Relaxed structures: Pm-3m CsHgF3(110) on P42/mnm SnO2(100)

1 cell of CsHgF3(110) on 2 of SnO2(100), with [001] along [010]; the film is strained by +3.9% and −0.9% in the plane and −1.1% along its normal. The learned potential PET-MAD placed the film on the substrate, for up to three pairs of terminations. DFT then relaxed up to 6 Å on each side of the interface, with the rest of the substrate held and the rest of the film rigid, and the same atoms of each slab alone.

The interface (7 Cs, 21 F, 7 Hg, 32 O and 16 Sn atoms), relaxed in r2SCAN+rVV10:
83
Lattice="0 4.7519 0 -6.4097 0 0 0 0 56" pbc="T T F"
O -3.206 1.725 7.334
O -0.001 1.725 7.334
Sn -4.808 2.321 8.369
Sn -1.603 2.321 8.369
O -3.205 3.425 9.228
O 0 3.425 9.228
O -4.809 0.973 9.886
O -1.604 0.973 9.886
Sn -3.206 0.005 10.77
Sn -0.001 0.005 10.77
O -4.809 3.822 11.678
O -1.604 3.822 11.678
O -3.205 1.451 12.23
O 0 1.451 12.23
Sn -4.807 2.376 13.142
Sn -1.602 2.376 13.142
O -3.205 3.3 14.066
O 0 3.3 14.066
O -4.807 0.923 14.595
O -1.602 0.923 14.595
Sn -3.205 0 15.518
Sn 0 0 15.518
O -4.807 3.828 16.442
O -1.602 3.828 16.442
O -3.205 1.452 16.971
O 0 1.452 16.971
Sn -4.807 2.376 17.894
Sn -1.602 2.376 17.894
O -3.205 3.3 18.818
O 0 3.3 18.818
O -4.807 0.923 19.347
O -1.602 0.923 19.347
Sn -3.205 0 20.27
Sn 0 0 20.27
O -4.804 3.839 21.206
O -1.605 3.844 21.204
O -6.408 1.476 21.69
O -3.208 1.472 21.701
Sn -4.797 2.364 22.645
Sn -1.613 2.377 22.63
O -6.406 3.247 23.569
O -3.207 3.301 23.615
O -1.583 0.933 24.046
O -4.831 0.898 24.072
Sn -0.012 4.695 24.943
Sn -3.172 0.021 25.096
O -4.863 4.039 26.083
O -1.514 4.127 26.117
F -3.285 1.589 26.278
Hg -4.889 4.347 28.206
Cs -1.637 2.041 28.492
F -5.037 1.936 28.576
F -3.302 4.37 29.813
F -0.057 4.373 29.846
Hg -1.684 4.39 31.439
Cs -4.892 2.005 31.504
F -1.7 2.011 31.526
F -3.281 4.386 33.03
F -0.076 4.386 33.03
F -4.883 2.01 34.628
Cs -1.679 2.01 34.628
Hg -4.883 4.386 34.628
F -3.281 4.386 36.226
F -0.076 4.386 36.226
Cs -4.883 2.01 37.824
F -1.679 2.01 37.824
Hg -1.679 4.386 37.824
F -3.281 4.386 39.423
F -0.076 4.386 39.423
F -4.883 2.01 41.021
Cs -1.679 2.01 41.021
Hg -4.883 4.386 41.021
F -3.281 4.386 42.619
F -0.076 4.386 42.619
Cs -4.817 2.013 44.205
F -1.535 2.014 44.21
Hg -1.599 4.392 44.215
F -3.255 4.38 45.623
F -0.121 4.383 46.129
F -5.12 2.007 47.285
Cs -1.833 2.013 47.358
Hg -4.863 4.385 47.438
F -3.191 4.393 48.641

The strained slab of Pm-3m CsHgF3(110) alone (7 Cs, 21 F and 7 Hg atoms), relaxed in r2SCAN+rVV10:
35
Lattice="0 4.7519 0 -6.4097 0 0 0 0 35.84" pbc="T T F"
F -3.192 4.377 7.132
Hg -4.853 4.378 8.342
Cs -1.821 2.002 8.388
F -5.082 2.002 8.521
F -0.137 4.377 9.62
F -3.247 4.385 10.135
F -1.53 2.009 11.547
Hg -1.585 4.385 11.533
Cs -4.801 2.009 11.551
F -3.275 4.387 13.128
F -0.07 4.387 13.128
F -4.877 2.011 14.726
Cs -1.673 2.011 14.726
Hg -4.877 4.387 14.726
F -3.275 4.387 16.324
F -0.07 4.387 16.324
Cs -4.877 2.011 17.923
F -1.673 2.011 17.923
Hg -1.673 4.387 17.923
F -3.275 4.387 19.521
F -0.07 4.387 19.521
F -4.877 2.011 21.119
Cs -1.673 2.011 21.119
Hg -4.877 4.387 21.119
F -3.275 4.387 22.717
F -0.07 4.387 22.717
Cs -4.811 2.014 24.303
F -1.529 2.015 24.308
Hg -1.593 4.393 24.314
F -3.249 4.381 25.721
F -0.115 4.383 26.228
F -5.114 2.008 27.383
Cs -1.827 2.013 27.456
Hg -4.857 4.386 27.537
F -3.185 4.394 28.739
